Relaxed point defects in CuZn2AlSe4 (I-42m)

Each is one defect in a periodic cell, named by the atoms that it adds and removes. Nearby atoms may have rearranged, and its site needn't be the most stable one. Unless it was free, the lattice is the bulk crystal's, which may come from another functional.

One interstitial Cl atom (Al6ClCu6Se24Zn12, charge -1), loosely relaxed in r2SCAN:
49
Lattice="2.815 -8.445 -5.5966 2.815 8.445 -5.5966 8.445 -2.815 5.5966" pbc="T T T"
Zn 8.407 0.035 -8.352
Zn 5.729 -2.789 -8.349
Se 4.256 -1.378 -6.962
Se 9.925 -1.331 -6.991
Se 4.27 4.267 -6.977
Se 7.065 -4.236 -6.913
Se 7.006 1.41 -6.901
Cu 8.481 -2.712 -5.659
Al 5.571 -5.587 -5.588
Cu 14.061 -2.822 -5.594
Al 5.613 0.003 -5.563
Cu 2.881 2.825 -5.648
Cu 2.888 -2.736 -5.513
Se 7.03 -1.406 -4.253
Se 7.019 4.256 -4.255
Se 6.842 -6.979 -4.21
Se 4.264 -4.165 -4.184
Se 9.892 -3.993 -4.22
Se 12.722 -1.371 -4.187
Se 4.188 1.386 -4.241
Se 9.887 1.415 -4.223
Se 4.253 7.065 -4.216
Zn 8.471 -0.02 -2.865
Zn 5.578 2.857 -2.885
Zn 2.867 -5.586 -2.785
Zn 8.515 -5.583 -2.802
Zn 5.686 -2.795 -2.751
Zn 2.804 0.023 -2.761
Zn 11.236 2.848 -2.751
Zn 11.295 -2.723 -2.746
Zn 8.458 5.534 -2.73
Se 7.074 1.477 -1.633
Se 7.07 -4.238 -1.355
Se 4.219 -1.405 -1.361
Se 1.395 1.428 -1.35
Se 9.819 -1.394 -1.32
Se 9.811 4.15 -1.26
Se 9.913 -7.013 -1.149
Cu 5.643 0.025 -0.1
Cu 5.639 -5.622 0.015
Al 8.474 -2.879 0.028
Al 2.822 -2.776 0.009
Al 8.494 -8.427 0.058
Al 8.36 2.728 0.129
Se 9.875 -4.221 1.421
Se 7.069 -1.627 1.411
Cl 7.013 1.379 1.365
Se 10.078 1.44 1.384
Zn 8.495 0.04 2.79

One interstitial Cl atom (Al6ClCu6Se24Zn12, charge +1), relaxed in r2SCAN:
49
Lattice="2.815 -8.445 -5.5966 2.815 8.445 -5.5966 8.445 -2.815 5.5966" pbc="T T T"
Zn 8.379 0.009 -8.407
Zn 5.817 -2.909 -8.227
Se 4.229 -1.431 -7
Se 9.849 -1.349 -7.005
Se 6.982 1.409 -6.967
Se 4.217 4.253 -7.016
Se 7.137 -4.306 -6.798
Cu 2.96 2.664 -5.741
Cu 8.272 -2.51 -5.639
Al 5.584 0 -5.643
Cu 8.391 2.817 -5.608
Al 5.588 5.62 -5.588
Al 5.643 -5.679 -5.515
Cu 13.96 -2.897 -5.492
Se 9.831 1.417 -4.262
Se 7.042 -7.055 -4.166
Se 4.234 -4.224 -4.243
Se 9.556 -3.942 -4.246
Se 12.616 -1.382 -4.222
Se 6.923 -1.301 -4.156
Se 4.196 1.334 -4.197
Se 6.992 4.23 -4.241
Se 4.176 6.967 -4.191
Cl 11.551 -5.935 -4.008
Zn 2.811 -5.616 -2.837
Zn 8.424 -5.623 -2.761
Zn 5.605 -2.854 -2.76
Zn 11.231 -2.808 -2.814
Zn 8.468 0.047 -2.801
Zn 5.585 2.814 -2.839
Zn 11.209 2.82 -2.828
Zn 2.789 -0.083 -2.732
Se 9.877 -7.08 -1.375
Se 9.809 -1.431 -1.382
Se 6.978 1.425 -1.401
Se 9.777 4.289 -1.431
Se 7.028 -4.22 -1.328
Se 4.22 -1.449 -1.312
Se 1.451 1.243 -1.17
Al 7.976 3.26 -0.329
Al 8.433 -8.424 -0.011
Cu 11.254 -5.624 -0.011
Al 8.434 -2.819 0.015
Cu 5.599 0.025 0.017
Se 7.079 -1.359 1.346
Se 9.833 -4.223 1.367
Se 10.39 0.831 1.687
Zn 5.599 -2.732 2.694
Zn 8.512 -0.25 2.981

One interstitial Cl atom (Al6ClCu6Se24Zn12, atomic moments summing to 0.8 μB), loosely relaxed in r2SCAN:
49
Lattice="2.815 -8.445 -5.5966 2.815 8.445 -5.5966 8.445 -2.815 5.5966" pbc="T T T"
Zn 5.705 -2.783 -8.346
Zn 8.378 0.005 -8.326
Se 4.258 -1.374 -6.953
Se 9.913 -1.343 -6.975
Se 4.286 4.295 -6.963
Se 7.051 -4.23 -6.914
Se 7.013 1.422 -6.896
Al 5.558 -5.574 -5.595
Cu 14.058 -2.822 -5.584
Cu 8.486 -2.749 -5.638
Al 5.621 0.011 -5.567
Cu 2.865 2.859 -5.642
Cu 2.874 -2.75 -5.536
Se 7.035 -1.408 -4.258
Se 4.185 1.398 -4.252
Se 6.814 -6.974 -4.184
Se 4.254 -4.16 -4.183
Se 9.902 -4.042 -4.206
Se 12.72 -1.36 -4.193
Se 9.9 1.419 -4.224
Se 7.026 4.25 -4.246
Se 4.239 7.062 -4.212
Zn 8.5 -0.049 -2.885
Zn 5.54 2.881 -2.895
Zn 2.863 -5.587 -2.777
Zn 8.498 -5.578 -2.793
Zn 5.701 -2.795 -2.764
Zn 11.313 -2.732 -2.753
Zn 2.812 0.046 -2.768
Zn 11.242 2.852 -2.752
Zn 8.432 5.527 -2.709
Se 7.089 1.49 -1.671
Se 7.066 -4.235 -1.353
Se 4.261 -1.366 -1.336
Se 9.839 -1.392 -1.328
Se 1.391 1.42 -1.343
Se 9.818 4.16 -1.265
Se 9.911 -7.005 -1.202
Al 8.496 -8.425 0.045
Cu 5.648 -5.623 0.022
Al 8.502 -2.889 0.007
Al 2.834 -2.764 0.041
Cu 5.682 0.066 -0.04
Al 8.372 2.739 0.096
Cl 6.963 1.302 1.288
Se 9.889 -4.221 1.424
Se 7.083 -1.664 1.423
Se 10.033 1.449 1.39
Zn 8.501 0.016 2.797
